Relaxed structures: In0.1875Ga0.8125P0.6875Sb0.3125/Al0.1875Ga0.8125P0.4375Sb0.5625 on InP(001)

Each layer is strained to the substrate's lattice, and an alloy is one quasirandom cell.

Bulk In0.1875Ga0.8125P0.6875Sb0.3125, strained in its (001) plane (13 Ga, 3 In, 11 P and 5 Sb atoms), relaxed in r2SCAN+rVV10:
32
Lattice="8.3226 0 0 0 8.3226 0 0 0 11.1492" pbc="T T T"
In 0.161 8.168 0.748
Ga 0.004 4.298 0.805
Ga 3.984 8.302 0.912
Ga 4.173 4.197 0.954
P 2.081 4.197 2.182
P 6.254 4.212 2.199
P 2.129 8.31 2.332
Sb 6.188 8.312 2.286
Ga 2.088 2.119 3.517
Ga 2.111 6.223 3.537
Ga 6.244 2.26 3.615
Ga 6.223 6.094 3.638
P 0.04 2.195 4.805
P 0.025 6.143 4.775
P 4.128 2.11 4.899
P 4.146 6.214 4.864
Ga 0.124 4.187 6.101
Ga 4.029 4.204 6.138
Ga 4.164 8.264 6.212
In 8.308 8.311 6.163
P 2.064 4.283 7.444
P 2.155 8.193 7.535
Sb 6.243 4.163 7.559
P 6.168 8.278 7.623
In 2.112 2.118 8.768
Ga 6.187 1.931 8.95
Ga 2 6.19 8.899
Ga 6.35 6.339 9.063
Sb 8.28 2.156 10.443
P 0.058 6.151 10.358
Sb 4.122 6.242 10.484
Sb 4.173 2.087 10.576

Bulk Al0.1875Ga0.8125P0.4375Sb0.5625, strained in its (001) plane (3 Al, 13 Ga, 7 P and 9 Sb atoms), relaxed in r2SCAN+rVV10:
32
Lattice="8.3226 0 0 0 8.3226 0 0 0 11.4911" pbc="T T T"
Al 0.013 3.957 0.545
Ga 4.168 4.173 0.723
Ga 0.126 0.137 0.76
Ga 3.991 0.015 0.924
Sb 6.269 0.035 2.219
Sb 2.037 4.132 2.227
Sb 6.302 4.106 2.232
P 2.012 0.058 2.252
Ga 1.928 6.41 3.605
Ga 2.07 1.944 3.739
Ga 6.423 6.265 3.711
Ga 6.238 2.034 3.852
P 0.016 2.027 5.07
P 4.138 1.996 5.075
P 0.036 6.322 5.071
Sb 4.155 6.279 5.061
Al 0.022 4.17 6.196
Ga 4.137 3.98 6.365
Ga 0.001 0.027 6.456
Ga 4.168 0.134 6.576
P 2.044 0.055 7.804
P 6.284 0.061 7.818
Sb 2.029 4.129 7.847
Sb 6.285 4.133 7.844
Ga 2.077 6.413 9.138
Ga 6.244 6.438 9.186
Al 1.928 1.916 9.29
Ga 6.395 1.913 9.326
P 0.03 1.968 10.72
Sb 4.148 2.012 10.747
Sb 0.026 6.298 10.736
Sb 4.132 6.336 10.741

A superlattice of the two layers (4 Al, 40 Ga, 4 In, 29 P and 19 Sb atoms), relaxed in r2SCAN:
96
Lattice="8.3226 0 0 0 8.3226 0 0 0 33.9673" pbc="T T T"
In 0.122 0.012 0.679
Ga 4.014 0.129 0.764
Ga 4.113 4.038 0.819
Ga 0.058 4.132 0.758
P 2.092 4.127 2.144
P 6.234 4.115 2.08
P 2.15 0.029 2.209
Sb 6.163 0.03 2.217
Ga 2.12 6.225 3.421
Ga 2.1 2.092 3.497
Ga 6.211 6.061 3.487
Ga 6.232 2.25 3.602
P 0.016 6.141 4.67
P 0.04 2.184 4.779
P 4.149 6.213 4.781
P 4.126 2.103 4.89
Ga 0.122 4.2 6.047
Ga 4.027 4.215 6.097
In 8.304 8.291 6.123
Ga 4.166 8.252 6.184
P 2.059 4.293 7.411
Sb 6.245 4.175 7.529
P 2.152 8.189 7.519
P 6.17 8.27 7.608
In 2.114 2.129 8.76
Ga 6.188 1.935 8.935
Ga 2 6.185 8.894
Ga 6.352 6.338 9.059
P 0.058 6.16 10.364
Sb 8.278 2.166 10.45
Sb 4.124 6.233 10.49
Sb 4.179 2.101 10.59
In 0.171 8.175 11.917
Ga 8.319 4.314 11.976
Ga 3.976 8.296 12.065
Ga 4.191 4.211 12.153
P 2.064 4.21 13.353
P 6.277 4.234 13.443
Sb 6.181 8.294 13.441
P 2.137 8.302 13.515
Ga 2.081 2.139 14.682
Ga 6.254 2.217 14.793
Ga 2.096 6.207 14.751
Ga 6.239 6.146 14.904
P 0.056 2.108 16.013
P 4.118 2.136 16.044
P 0.06 6.242 16.094
P 4.111 6.21 16.115
Ga 0.132 0.053 17.346
Al 0.046 4.141 17.298
Ga 4.02 0.018 17.365
Ga 4.112 4.161 17.39
P 2.058 0.041 18.803
Sb 6.252 0.031 18.785
Sb 6.268 4.133 18.889
Sb 2.05 4.148 18.962
Ga 1.969 6.446 20.26
Ga 2.076 1.908 20.36
Ga 6.388 6.294 20.356
Ga 6.243 2.025 20.461
P 0.018 2.009 21.704
P 4.145 1.981 21.719
P 0.035 6.341 21.696
Sb 4.158 6.299 21.757
Al 0.025 4.171 22.837
Ga 4.136 3.969 23.026
Ga 0 0.026 23.118
Ga 4.17 0.146 23.262
P 2.036 0.059 24.488
P 6.291 0.067 24.494
Sb 2.024 4.124 24.524
Sb 6.291 4.129 24.513
Ga 2.074 6.418 25.836
Ga 6.249 6.447 25.865
Al 1.922 1.907 25.992
Ga 6.401 1.903 26.016
P 0.024 1.945 27.434
Sb 0.015 6.305 27.444
Sb 4.142 6.363 27.439
Sb 4.155 1.977 27.452
Al 8.311 3.947 28.72
Ga 4.186 4.171 28.857
Ga 0.118 0.129 29.015
Ga 4.004 0.009 29.192
Sb 2.051 4.121 30.333
Sb 6.28 4.097 30.414
Sb 6.282 0.031 30.547
P 2.005 0.052 30.535
Ga 1.927 6.308 31.804
Ga 2.076 2.039 31.953
Ga 6.425 6.189 31.982
Ga 6.214 2.103 32.132
P 0.038 2.189 33.296
P 0.068 6.129 33.31
Sb 4.122 6.236 33.299
P 4.093 2.087 33.369
